Relaxed structures from a DFT study of the 180° domain wall on (21-30) in wurtzite Ga0.815Sc0.185N

They can include metastable forms and reference structures, such as a clean host or a free molecule. Learned potentials proposed many of the starting structures, and made any amorphous part.

The alloy with the wall at one place (Ga88N108Sc20), relaxed in r2SCAN+rVV10:
216
Lattice="10.4163 0 -0.0107 0 8.5692 -0.0061 -0.0297 3.037 28.7396" pbc="T T T"
N 7.97 0.297 0.277
Ga 9.987 0.254 0.341
N 2.713 0.204 0.383
Sc 4.813 0.275 0.413
N 0.154 2.037 0.727
Ga 2.145 1.98 0.743
Ga 7.422 2.087 0.709
N 5.453 2.172 0.793
N 8.031 5.605 1.367
Ga 10.018 5.717 1.399
Ga 4.752 5.753 1.549
N 2.781 5.864 1.561
Sc 7.469 7.534 1.781
N 0.128 7.581 1.774
Ga 2.12 7.622 1.825
N 5.409 7.521 1.905
Ga 9.954 2.675 2.436
N 2.848 2.539 2.464
Ga 4.784 2.665 2.519
N 7.997 2.668 2.47
N 0.202 4.469 2.719
Ga 7.33 4.487 2.777
Sc 2.252 4.474 2.911
N 5.337 4.502 2.924
N 2.794 8.206 3.591
Ga 4.755 8.193 3.609
N 8.039 8.247 3.643
Ga 9.982 8.255 3.554
Ga 2.167 1.44 3.919
N 0.214 1.487 3.855
N 5.403 1.458 3.944
Ga 7.369 1.471 3.886
N 7.942 5.207 4.473
Sc 10.012 5.186 4.537
Ga 4.741 5.169 4.695
N 2.782 5.203 4.787
Ga 7.351 6.986 4.949
Ga 2.182 7.038 5.029
N 5.385 6.993 5.026
N 0.246 7.117 4.962
N 8.066 2.086 5.575
Ga 10.009 2.052 5.608
N 2.763 2.074 5.686
Ga 4.72 2.069 5.693
N 0.225 3.835 5.972
Sc 7.348 3.956 6.009
Ga 2.182 3.904 6.097
N 5.276 3.906 6.076
N 8.038 7.436 6.707
Ga 9.993 7.617 6.694
N 2.803 7.638 6.779
Ga 4.747 7.608 6.774
Sc 7.426 0.817 7.064
N 0.155 0.884 7.102
Ga 2.139 0.875 7.12
N 5.341 0.87 7.107
Ga 4.73 4.527 7.846
Sc 10.035 4.517 7.801
N 2.76 4.527 7.871
N 7.956 4.546 7.903
N 0.279 6.442 8.05
Ga 2.201 6.396 8.155
N 5.353 6.37 8.176
Ga 7.331 6.361 8.166
N 2.792 1.48 8.873
Ga 4.744 1.478 8.864
N 8.033 1.513 8.904
Ga 9.988 1.497 8.884
N 5.378 3.301 9.242
Ga 7.351 3.289 9.245
N 0.246 3.259 9.296
Ga 2.175 3.29 9.277
Ga 4.73 6.99 9.942
Sc 10.04 7.011 9.892
N 7.961 7.074 9.859
N 2.752 6.988 9.954
Ga 2.178 8.847 10.289
N 5.371 8.829 10.268
N 0.247 8.909 10.286
Ga 7.344 8.871 10.254
N 8.034 3.826 10.968
N 2.8 3.909 11.017
Ga 4.742 3.911 10.996
Ga 9.988 3.857 10.99
Sc 7.368 5.728 11.322
N 5.287 5.751 11.349
N 0.201 5.674 11.394
Ga 2.165 5.728 11.37
Ga 4.751 9.423 12.037
Ga 9.975 9.45 11.994
N 8.029 9.488 11.96
N 2.8 9.421 12.059
N 0.253 2.631 12.316
Ga 2.176 2.672 12.39
N 5.383 2.68 12.395
Ga 7.356 2.685 12.375
N 2.77 6.375 13.136
Ga 4.722 6.367 13.126
Ga 9.995 6.368 13.105
N 8.063 6.262 13.18
N 0.118 8.223 13.436
Ga 2.14 8.199 13.428
N 5.339 8.183 13.391
Sc 7.455 8.177 13.452
Ga 4.761 3.325 14.13
N 7.964 3.303 14.102
Sc 10.071 3.306 14.13
N 2.744 3.316 14.163
Ga 2.173 5.147 14.522
N 5.392 5.115 14.481
Ga 7.388 5.079 14.522
N 0.216 5.218 14.473
Ga 5.395 8.777 15.243
Ga 0.211 8.838 15.344
N 2.197 8.816 15.296
N 7.361 8.697 15.406
N 4.862 2.046 15.639
Ga 2.833 2.037 15.665
Sc 7.91 2.04 15.738
N 10.014 2.03 15.751
Ga 5.427 5.725 16.343
Sc 0.155 5.744 16.433
N 2.257 5.734 16.389
N 7.469 5.696 16.422
N 4.754 7.518 16.531
Ga 2.824 7.555 16.645
Ga 8.047 7.551 16.752
N 9.996 7.683 16.75
N 2.193 2.683 17.389
Ga 5.415 2.712 17.419
Ga 0.227 2.631 17.479
N 7.344 2.703 17.59
N 4.795 4.517 17.723
Ga 2.844 4.502 17.753
N 9.973 4.4 17.896
Ga 8.028 4.468 17.856
N 2.257 8.195 18.446
Sc 5.346 8.208 18.399
Ga 0.274 8.21 18.507
N 7.416 8.23 18.468
Ga 2.814 10.057 18.809
N 4.748 10.149 18.822
Ga 8.048 10.023 18.888
N 10.017 9.998 18.879
N 2.208 5.084 19.518
Ga 5.418 5.058 19.51
N 7.361 5.028 19.582
Ga 0.255 5.066 19.587
N 4.758 6.842 19.817
Ga 2.803 6.916 19.858
Sc 8.066 6.94 19.926
N 10.153 6.934 19.884
N 2.164 10.652 20.537
Ga 0.22 10.632 20.613
N 7.408 10.598 20.649
Ga 5.439 10.678 20.555
Ga 2.838 3.881 20.927
N 4.796 3.904 20.95
Ga 8.032 3.853 20.975
N 9.995 3.876 20.976
Sc 5.341 7.54 21.664
Ga 0.278 7.553 21.669
N 2.256 7.559 21.654
N 7.419 7.59 21.773
Ga 2.802 9.445 21.916
N 4.732 9.486 21.882
Ga 8.079 9.393 22.041
N 10.04 9.38 21.983
Ga 0.229 4.495 22.712
N 2.179 4.498 22.654
Ga 5.434 4.502 22.709
N 7.405 4.496 22.719
N 10.015 6.32 23.039
Ga 2.822 6.277 23.066
Ga 8.051 6.321 23.094
N 4.764 6.25 23.159
N 2.181 10.105 23.63
Ga 0.226 10.034 23.73
Sc 5.429 10.041 23.735
N 7.522 10.018 23.794
Ga 2.817 3.32 24.076
Ga 8.072 3.287 24.111
N 10.025 3.284 24.108
N 4.761 3.381 24.131
N 2.148 6.782 24.807
Ga 0.217 6.88 24.814
N 7.43 6.927 24.843
Ga 5.451 6.885 24.851
Sc 2.723 8.749 25.099
N 4.786 8.673 25.122
N 10.098 8.754 25.131
Ga 8.114 8.754 25.153
N 2.185 3.866 25.846
N 7.392 3.887 25.843
Ga 0.242 3.877 25.873
Ga 5.431 3.934 25.865
Ga 2.844 5.652 26.231
Ga 8.038 5.688 26.228
N 9.984 5.681 26.209
N 4.805 5.728 26.289
Ga 0.227 9.42 26.919
N 7.529 9.374 26.913
N 2.168 9.481 26.933
Sc 5.438 9.358 26.953
Ga 8.045 11.226 27.189
N 10.022 11.22 27.227
Ga 2.793 11.253 27.243
N 4.781 11.278 27.184
Ga 0.208 6.29 27.944
N 7.42 6.338 27.933
N 2.174 6.188 27.954
Ga 5.42 6.383 28.019
Ga 8.094 8.095 28.261
N 10.115 8.136 28.276
Sc 2.683 8.138 28.394
N 4.786 8.127 28.459

The alloy with the wall at one place (Ga88N108Sc20), relaxed in r2SCAN+rVV10:
216
Lattice="10.4163 0 0 0 8.5693 0 0.0585 3.0038 28.7362" pbc="T T T"
Ga 4.783 0.283 0.34
Ga 10.039 0.248 0.441
N 2.792 0.257 0.387
N 8.072 0.184 0.487
N 5.37 2.08 0.72
Ga 2.167 2.05 0.766
Sc 7.475 2.086 0.806
N 0.151 2.041 0.876
Ga 4.792 5.756 1.436
N 7.962 5.73 1.535
N 2.753 5.76 1.466
Sc 10.069 5.772 1.538
N 5.434 7.564 1.632
Ga 2.183 7.611 1.788
Ga 7.378 7.557 1.787
N 0.253 7.699 1.858
N 2.813 2.682 2.491
Ga 4.767 2.727 2.454
Ga 10.007 2.668 2.625
N 8.073 2.754 2.648
N 5.396 4.535 2.825
Ga 2.202 4.504 2.878
Ga 7.367 4.518 2.916
N 0.277 4.43 2.991
Sc 4.83 8.22 3.511
N 8.01 8.293 3.508
N 2.746 8.195 3.573
Ga 9.984 8.254 3.585
Ga 2.167 1.464 3.908
N 5.452 1.602 3.881
N 0.219 1.457 4.006
Ga 7.401 1.528 3.965
N 2.809 5.139 4.628
Ga 4.775 5.106 4.602
N 8.067 5.009 4.658
Ga 10.009 5.063 4.684
N 5.458 6.873 4.918
N 0.116 6.953 4.989
Ga 2.112 6.962 4.958
Sc 7.52 6.954 5.008
N 2.821 2.085 5.637
Ga 4.789 2.132 5.621
N 8.049 2.067 5.728
Ga 9.997 2.083 5.728
Ga 2.191 3.902 6.022
N 5.423 3.927 6.024
N 0.237 3.892 6.096
Ga 7.391 3.876 6.067
N 2.698 7.581 6.72
Sc 4.794 7.554 6.729
Ga 10.01 7.586 6.799
N 5.489 0.908 6.933
N 8.053 7.616 6.905
Ga 2.148 0.871 7.029
N 0.19 0.854 7.112
Ga 7.423 0.87 7.111
N 2.827 4.521 7.761
Ga 4.798 4.531 7.781
N 8.05 4.521 7.803
Ga 10.002 4.516 7.824
Ga 2.164 6.318 8.125
N 0.21 6.341 8.174
N 5.469 6.283 8.206
Ga 7.407 6.328 8.21
N 2.795 1.524 8.727
Sc 4.868 1.516 8.789
N 7.992 1.496 8.882
Ga 9.967 1.476 8.856
N 0.209 3.291 9.22
Ga 2.172 3.305 9.155
Ga 7.412 3.343 9.22
N 5.477 3.434 9.212
N 2.855 6.832 9.88
Ga 4.807 6.87 9.924
Ga 9.977 6.943 9.928
N 8.039 6.934 9.955
N 5.48 8.662 10.143
Sc 2.195 8.782 10.204
Ga 7.426 8.758 10.237
N 0.105 8.796 10.257
N 2.829 3.872 10.923
Ga 4.78 3.973 10.938
N 8.068 3.918 10.969
Ga 10.014 3.902 10.985
N 0.2 5.715 11.276
Ga 2.185 5.651 11.259
Ga 7.402 5.712 11.312
N 5.417 5.743 11.363
Sc 5.006 9.374 12.004
N 7.943 9.43 12.021
N 2.903 9.477 11.974
Ga 9.976 9.46 11.987
N 5.435 2.76 12.241
Ga 2.256 2.658 12.327
Ga 7.396 2.719 12.321
N 0.249 2.663 12.354
N 2.235 6.191 13.129
Ga 0.266 6.308 13.141
N 7.498 6.333 13.156
Ga 5.499 6.361 13.228
Sc 2.772 8.138 13.523
Ga 8.107 8.111 13.488
N 10.132 8.161 13.457
N 4.86 8.111 13.633
N 2.386 3.242 14.218
Ga 0.347 3.276 14.218
Sc 5.363 3.295 14.218
N 7.472 3.34 14.151
Ga 8.124 5.104 14.515
N 10.079 5.073 14.516
Ga 2.894 5.085 14.556
N 4.836 5.223 14.633
N 7.466 8.675 15.201
Ga 0.284 8.805 15.224
Ga 5.518 8.709 15.334
N 2.209 8.856 15.359
Sc 8.075 2.042 15.602
N 10.158 2.071 15.607
Ga 2.913 2.042 15.688
N 4.883 1.942 15.75
N 2.224 5.599 16.314
Ga 0.283 5.682 16.276
N 7.501 5.681 16.293
Ga 5.543 5.713 16.376
N 10.074 7.51 16.53
Ga 8.11 7.507 16.601
Sc 2.901 7.521 16.754
N 4.971 7.519 16.77
Ga 0.329 2.704 17.377
N 2.286 2.652 17.447
Ga 5.496 2.651 17.463
N 7.438 2.707 17.455
N 4.856 4.484 17.748
Ga 8.12 4.497 17.714
N 10.09 4.508 17.716
Ga 2.904 4.471 17.755
N 7.527 8.261 18.308
Sc 0.219 8.201 18.419
Ga 5.553 8.208 18.468
N 2.296 8.192 18.612
Ga 8.106 10.055 18.787
N 10.058 10.162 18.807
Ga 2.918 10.014 18.867
N 4.872 10.002 18.856
N 7.412 5.056 19.411
Ga 0.349 5.09 19.48
N 2.329 5.125 19.524
Ga 5.483 5.079 19.5
N 10.033 6.84 19.816
Ga 2.991 6.951 19.929
N 4.987 6.952 19.905
Sc 7.975 6.961 19.86
N 7.428 10.484 20.541
N 2.305 10.634 20.62
Ga 5.499 10.593 20.598
Ga 0.341 10.678 20.553
Sc 8.11 3.837 20.902
N 4.898 3.878 20.946
N 10.2 3.925 20.936
Ga 2.922 3.897 20.953
Sc 0.305 7.536 21.613
N 2.395 7.552 21.684
Ga 5.52 7.565 21.715
N 7.476 7.583 21.79
N 10.043 9.463 21.884
Ga 2.961 9.398 22.014
N 4.905 9.397 22.018
Ga 8.095 9.408 21.989
Ga 0.337 4.523 22.717
N 2.305 4.505 22.72
Ga 5.516 4.508 22.711
N 7.456 4.54 22.723
Ga 2.943 6.325 23.091
N 4.885 6.319 23.078
Ga 8.121 6.308 23.1
N 10.078 6.3 23.127
N 7.494 10.117 23.706
Sc 0.303 10.028 23.75
N 2.388 10.005 23.781
Ga 5.526 10.037 23.759
Ga 2.953 3.28 24.113
N 4.896 3.287 24.105
Ga 8.112 3.354 24.099
N 10.069 3.369 24.121
N 7.439 6.844 24.807
Ga 0.343 6.915 24.839
N 2.316 6.934 24.849
Ga 5.511 6.908 24.828
Sc 8.05 8.746 25.187
N 10.131 8.718 25.232
Ga 2.971 8.765 25.175
N 4.949 8.77 25.175
N 7.447 3.94 25.82
Ga 0.348 3.898 25.86
N 2.309 3.888 25.869
Ga 5.515 3.894 25.855
N 10.073 5.665 26.143
N 4.891 5.708 26.248
Ga 8.128 5.706 26.178
Ga 2.941 5.706 26.259
Ga 0.373 9.415 26.938
N 2.331 9.371 26.943
Ga 5.491 9.377 26.982
N 7.412 9.33 27.05
Ga 2.898 11.21 27.248
N 4.905 11.219 27.227
Sc 8.121 11.217 27.28
N 10.237 11.249 27.276
N 7.585 6.381 27.922
Sc 0.218 6.337 27.992
N 2.319 6.314 27.997
Ga 5.552 6.348 27.962
Ga 2.908 8.116 28.332
N 4.882 8.117 28.327
N 10.099 8.271 28.302
Ga 8.116 8.177 28.383

The alloy with the wall at one place (Ga88N108Sc20), relaxed in r2SCAN+rVV10:
216
Lattice="10.4163 0 0 0 8.5693 0 0.0585 3.0038 28.7362" pbc="T T T"
Ga 4.786 0.281 0.343
Ga 10.042 0.246 0.443
N 2.795 0.255 0.39
N 8.076 0.181 0.489
N 5.373 2.079 0.721
Ga 2.17 2.049 0.768
Sc 7.478 2.083 0.806
N 0.154 2.04 0.878
Ga 4.794 5.755 1.439
N 7.964 5.729 1.536
N 2.755 5.758 1.469
Sc 10.071 5.771 1.539
N 5.436 7.562 1.635
Ga 2.186 7.609 1.792
Ga 7.38 7.555 1.789
N 0.255 7.697 1.862
N 2.814 2.68 2.494
Ga 4.769 2.725 2.456
Ga 10.009 2.666 2.627
N 8.075 2.752 2.648
N 5.397 4.533 2.828
Ga 2.203 4.503 2.882
Ga 7.368 4.516 2.915
N 0.278 4.429 2.993
Sc 4.831 8.219 3.514
N 8.011 8.291 3.51
N 2.747 8.194 3.578
Ga 9.984 8.252 3.589
Ga 2.167 1.463 3.911
N 5.452 1.601 3.883
N 0.219 1.455 4.008
Ga 7.402 1.526 3.964
N 2.808 5.137 4.633
Ga 4.774 5.102 4.606
N 8.067 5.007 4.656
Ga 10.009 5.061 4.685
N 5.457 6.87 4.92
N 0.115 6.952 4.994
Ga 2.111 6.961 4.965
Sc 7.519 6.952 5.009
N 2.82 2.085 5.639
Ga 4.787 2.131 5.622
N 8.048 2.066 5.727
Ga 9.996 2.082 5.73
Ga 2.19 3.902 6.029
N 5.42 3.925 6.03
N 0.236 3.891 6.097
Ga 7.388 3.874 6.064
Sc 4.79 7.548 6.731
N 2.694 7.58 6.729
Ga 10.009 7.585 6.805
N 5.488 0.901 6.929
N 8.053 7.614 6.904
Ga 2.145 0.872 7.031
N 0.187 0.854 7.117
Ga 7.421 0.867 7.107
N 2.824 4.521 7.769
Ga 4.793 4.53 7.789
N 8.046 4.521 7.794
Ga 9.998 4.515 7.822
Ga 2.163 6.317 8.14
N 0.208 6.337 8.182
N 5.466 6.282 8.214
Ga 7.407 6.327 8.212
N 2.796 1.528 8.726
Sc 4.868 1.511 8.783
N 7.979 1.498 8.877
Ga 9.954 1.476 8.862
N 0.209 3.292 9.218
Ga 2.174 3.308 9.173
Ga 7.405 3.348 9.212
N 5.465 3.43 9.223
N 2.849 6.835 9.897
Ga 4.805 6.87 9.93
Ga 9.977 6.939 9.934
N 8.032 6.93 9.954
N 5.466 8.669 10.161
Sc 2.166 8.788 10.187
Ga 7.418 8.759 10.233
N 0.081 8.798 10.259
N 2.807 3.863 10.949
N 8.066 3.93 10.94
Ga 10.013 3.91 10.969
Ga 4.776 3.958 10.952
N 0.223 5.73 11.331
Ga 2.183 5.666 11.31
Ga 7.387 5.719 11.334
N 5.432 5.74 11.383
Sc 4.9 9.403 11.994
N 7.95 9.411 12.025
Ga 9.939 9.404 12.028
N 2.841 9.486 11.981
Ga 7.414 2.721 12.304
N 5.493 2.767 12.277
N 0.192 2.659 12.372
Ga 2.171 2.674 12.386
N 2.838 6.18 13.078
Ga 4.778 6.303 13.142
N 8.041 6.35 13.062
Ga 9.995 6.352 13.088
Ga 7.371 8.123 13.387
N 0.163 8.18 13.383
Sc 2.281 8.155 13.424
N 5.329 8.113 13.527
N 7.976 3.365 14.036
Ga 9.984 3.312 14.098
N 2.801 3.229 14.151
Sc 4.908 3.302 14.171
N 0.19 5.094 14.441
Ga 2.18 5.004 14.468
Ga 7.43 5.16 14.46
N 5.461 5.215 14.563
N 7.486 8.663 15.219
Ga 0.268 8.836 15.223
N 2.25 8.86 15.348
Ga 5.519 8.706 15.371
Sc 7.994 2.028 15.62
N 10.104 2.064 15.617
Ga 2.92 2.029 15.695
N 4.951 1.945 15.763
N 2.249 5.592 16.327
Ga 0.269 5.695 16.306
N 7.549 5.694 16.346
Ga 5.565 5.727 16.426
N 10.101 7.524 16.523
Ga 8.147 7.51 16.592
Sc 2.892 7.509 16.734
N 4.957 7.515 16.77
N 2.292 2.648 17.436
Ga 0.328 2.703 17.351
Ga 5.514 2.657 17.482
N 7.448 2.721 17.482
Ga 2.915 4.468 17.748
Ga 8.146 4.497 17.732
N 10.106 4.504 17.724
N 4.865 4.483 17.757
N 7.535 8.266 18.301
Sc 0.236 8.209 18.42
Ga 5.561 8.212 18.471
N 2.308 8.19 18.606
Ga 8.122 10.055 18.794
N 10.073 10.168 18.804
Ga 2.924 10.011 18.864
N 4.878 10.002 18.861
N 7.423 5.06 19.426
Ga 0.366 5.09 19.485
N 2.343 5.121 19.523
Ga 5.496 5.079 19.512
N 10.046 6.841 19.811
Ga 3 6.95 19.925
N 4.997 6.954 19.904
Sc 7.987 6.967 19.857
N 7.438 10.483 20.547
N 2.315 10.633 20.618
Ga 5.508 10.591 20.604
Ga 0.352 10.68 20.551
Sc 8.121 3.836 20.91
N 10.211 3.926 20.938
Ga 2.931 3.896 20.954
N 4.907 3.877 20.951
Sc 0.313 7.535 21.613
N 2.403 7.55 21.681
Ga 5.53 7.565 21.716
N 7.486 7.582 21.79
N 10.053 9.463 21.883
Ga 2.969 9.396 22.013
N 4.913 9.395 22.021
Ga 8.104 9.406 21.993
Ga 0.346 4.523 22.72
N 2.314 4.504 22.722
Ga 5.525 4.507 22.716
N 7.464 4.539 22.728
Ga 2.951 6.324 23.09
N 4.893 6.319 23.079
Ga 8.129 6.308 23.101
N 10.086 6.3 23.127
N 7.502 10.115 23.71
Sc 0.311 10.027 23.751
N 2.395 10.004 23.781
Ga 5.533 10.035 23.762
Ga 2.96 3.278 24.114
N 4.903 3.285 24.108
Ga 8.119 3.353 24.103
N 10.077 3.368 24.123
N 7.445 6.843 24.808
Ga 0.349 6.914 24.84
N 2.323 6.933 24.849
Ga 5.517 6.907 24.829
Sc 8.057 8.745 25.189
N 10.138 8.717 25.232
Ga 2.977 8.764 25.176
N 4.955 8.769 25.177
N 7.452 3.939 25.823
Ga 0.354 3.897 25.862
N 2.315 3.886 25.871
Ga 5.521 3.893 25.859
N 10.079 5.665 26.144
N 4.896 5.707 26.249
Ga 8.134 5.705 26.18
Ga 2.946 5.705 26.261
Ga 0.378 9.414 26.939
N 2.336 9.37 26.944
Ga 5.496 9.376 26.985
N 7.416 9.329 27.051
N 4.909 11.218 27.229
Ga 2.903 11.209 27.251
Sc 8.126 11.215 27.282
N 10.243 11.248 27.279
N 7.589 6.38 27.923
Sc 0.222 6.336 27.993
N 2.323 6.312 27.998
Ga 5.556 6.348 27.964
Ga 2.911 8.115 28.334
N 4.886 8.117 28.33
N 10.103 8.271 28.303
Ga 8.12 8.176 28.384

The alloy with the wall at one place (Ga88N108Sc20), relaxed in r2SCAN+rVV10:
216
Lattice="10.4163 0 0 0 8.5693 0 0.0585 3.0038 28.7362" pbc="T T T"
Ga 4.784 0.282 0.342
Ga 10.04 0.247 0.443
N 2.793 0.256 0.389
N 8.073 0.182 0.489
N 5.369 2.08 0.722
Ga 2.168 2.049 0.767
Sc 7.475 2.084 0.807
N 0.152 2.04 0.878
Ga 4.791 5.755 1.439
N 7.961 5.729 1.537
N 2.753 5.758 1.469
Sc 10.068 5.772 1.541
N 5.433 7.563 1.634
Ga 2.184 7.61 1.791
Ga 7.377 7.556 1.789
N 0.253 7.698 1.861
N 2.812 2.68 2.494
Ga 4.766 2.725 2.457
Ga 10.007 2.666 2.626
N 8.072 2.752 2.649
N 5.394 4.533 2.829
Ga 2.202 4.502 2.881
Ga 7.365 4.515 2.917
N 0.276 4.429 2.992
Sc 4.829 8.219 3.514
N 8.009 8.291 3.509
N 2.745 8.194 3.576
Ga 9.982 8.252 3.587
Ga 2.166 1.462 3.91
N 5.45 1.601 3.885
N 0.218 1.454 4.007
Ga 7.4 1.526 3.965
N 2.807 5.137 4.632
Ga 4.772 5.101 4.608
N 8.065 5.006 4.658
Ga 10.007 5.061 4.684
N 5.455 6.87 4.92
N 0.114 6.951 4.99
Ga 2.11 6.96 4.962
Sc 7.517 6.951 5.009
N 2.818 2.083 5.639
Ga 4.786 2.129 5.626
N 8.046 2.064 5.728
Ga 9.994 2.08 5.728
Ga 2.189 3.9 6.027
N 5.418 3.924 6.035
N 0.235 3.889 6.094
Ga 7.387 3.873 6.066
Sc 4.789 7.548 6.731
N 2.693 7.58 6.725
Ga 10.008 7.584 6.801
N 5.485 0.901 6.936
N 8.051 7.613 6.903
Ga 2.144 0.871 7.031
N 0.186 0.852 7.114
Ga 7.419 0.866 7.11
N 2.824 4.519 7.767
Ga 4.793 4.529 7.795
N 8.043 4.518 7.798
Ga 9.996 4.512 7.818
Ga 2.162 6.315 8.133
N 0.207 6.334 8.175
N 5.466 6.283 8.215
Ga 7.407 6.326 8.212
N 2.795 1.526 8.728
Sc 4.867 1.509 8.793
N 7.977 1.494 8.88
Ga 9.953 1.473 8.857
N 0.207 3.29 9.212
Ga 2.173 3.308 9.168
Ga 7.404 3.344 9.219
N 5.464 3.428 9.234
N 2.849 6.833 9.887
Ga 4.804 6.871 9.93
Ga 9.977 6.937 9.926
N 8.032 6.93 9.953
N 5.459 8.672 10.18
Sc 2.175 8.784 10.192
Ga 7.414 8.758 10.242
N 0.087 8.793 10.251
N 2.811 3.865 10.944
N 8.059 3.926 10.949
Ga 10.006 3.905 10.963
Ga 4.782 3.954 10.969
N 0.227 5.725 11.319
Ga 2.19 5.671 11.302
Ga 7.385 5.72 11.332
N 5.432 5.744 11.382
Sc 4.921 9.394 12.025
N 7.936 9.407 12.031
Ga 9.921 9.407 12.003
N 2.854 9.472 11.991
Ga 7.415 2.722 12.33
N 5.484 2.773 12.318
N 0.185 2.653 12.354
Ga 2.157 2.666 12.353
N 2.858 6.208 13.062
Ga 4.804 6.306 13.146
N 8.031 6.341 13.059
Ga 9.979 6.336 13.065
Ga 7.381 8.126 13.446
N 0.16 8.175 13.365
Sc 2.237 8.162 13.442
N 5.418 8.104 13.58
N 2.726 3.23 14.138
Ga 9.994 3.301 14.106
N 8.041 3.352 14.058
Sc 4.813 3.281 14.208
Ga 2.17 5.033 14.433
N 0.187 5.104 14.429
Ga 7.434 5.14 14.452
N 5.46 5.183 14.552
N 8.068 8.679 15.13
Ga 10.028 8.786 15.105
Ga 4.837 8.786 15.299
N 2.835 8.88 15.258
N 0.12 2.06 15.548
Sc 7.566 2.029 15.596
Ga 2.158 2.058 15.564
N 5.467 1.977 15.664
N 2.264 5.564 16.3
Ga 0.29 5.685 16.298
N 7.538 5.704 16.338
Ga 5.549 5.747 16.4
Ga 8.15 7.489 16.631
N 10.196 7.514 16.565
Sc 2.83 7.49 16.759
N 4.924 7.512 16.77
N 2.253 2.647 17.444
Ga 0.27 2.721 17.425
Ga 5.546 2.672 17.482
N 7.512 2.746 17.526
Ga 2.922 4.443 17.724
N 4.873 4.482 17.739
Ga 8.148 4.526 17.741
N 10.099 4.529 17.731
N 7.523 8.277 18.293
Ga 5.549 8.216 18.441
Sc 0.235 8.214 18.45
N 2.3 8.205 18.624
Ga 2.922 10.024 18.841
N 4.878 10.014 18.831
Ga 8.119 10.056 18.814
N 10.057 10.164 18.837
N 7.417 5.083 19.433
Ga 0.373 5.103 19.494
N 2.349 5.126 19.506
Ga 5.49 5.09 19.502
N 10.035 6.841 19.832
Ga 3.002 6.955 19.927
N 4.997 6.966 19.896
Sc 7.976 6.983 19.868
N 7.428 10.484 20.56
N 2.32 10.639 20.611
Ga 5.501 10.595 20.593
Ga 0.358 10.686 20.571
Sc 8.117 3.843 20.904
Ga 2.93 3.902 20.947
N 4.905 3.883 20.941
N 10.211 3.932 20.94
Sc 0.311 7.539 21.626
N 2.401 7.552 21.683
Ga 5.525 7.57 21.713
N 7.48 7.589 21.8
N 10.05 9.467 21.893
Ga 2.965 9.401 22.008
N 4.908 9.401 22.014
Ga 8.099 9.413 22.004
Ga 0.344 4.527 22.722
N 2.312 4.507 22.718
Ga 5.523 4.51 22.71
N 7.463 4.54 22.725
Ga 2.949 6.326 23.091
N 4.891 6.322 23.076
Ga 8.125 6.309 23.104
N 10.082 6.301 23.134
N 7.497 10.119 23.718
Sc 0.309 10.031 23.759
N 2.394 10.007 23.779
Ga 5.529 10.039 23.759
Ga 2.958 3.281 24.111
N 4.9 3.289 24.104
Ga 8.116 3.356 24.104
N 10.074 3.371 24.125
N 7.441 6.844 24.811
Ga 0.347 6.915 24.845
N 2.32 6.934 24.85
Ga 5.514 6.909 24.828
Sc 8.053 8.745 25.192
N 10.135 8.718 25.236
Ga 2.975 8.766 25.175
N 4.952 8.771 25.174
N 7.449 3.941 25.824
Ga 0.351 3.9 25.864
N 2.312 3.888 25.869
Ga 5.518 3.895 25.857
N 10.076 5.666 26.148
N 4.894 5.709 26.248
Ga 8.131 5.706 26.183
Ga 2.944 5.706 26.261
Ga 0.376 9.415 26.942
N 2.333 9.371 26.943
Ga 5.493 9.377 26.983
N 7.412 9.33 27.054
Ga 2.901 11.21 27.249
N 4.907 11.22 27.227
Sc 8.123 11.216 27.282
N 10.24 11.249 27.279
N 7.586 6.381 27.925
Sc 0.22 6.337 27.996
N 2.321 6.313 27.998
Ga 5.553 6.349 27.964
Ga 2.909 8.116 28.334
N 4.884 8.118 28.329
N 10.1 8.272 28.305
Ga 8.117 8.177 28.386
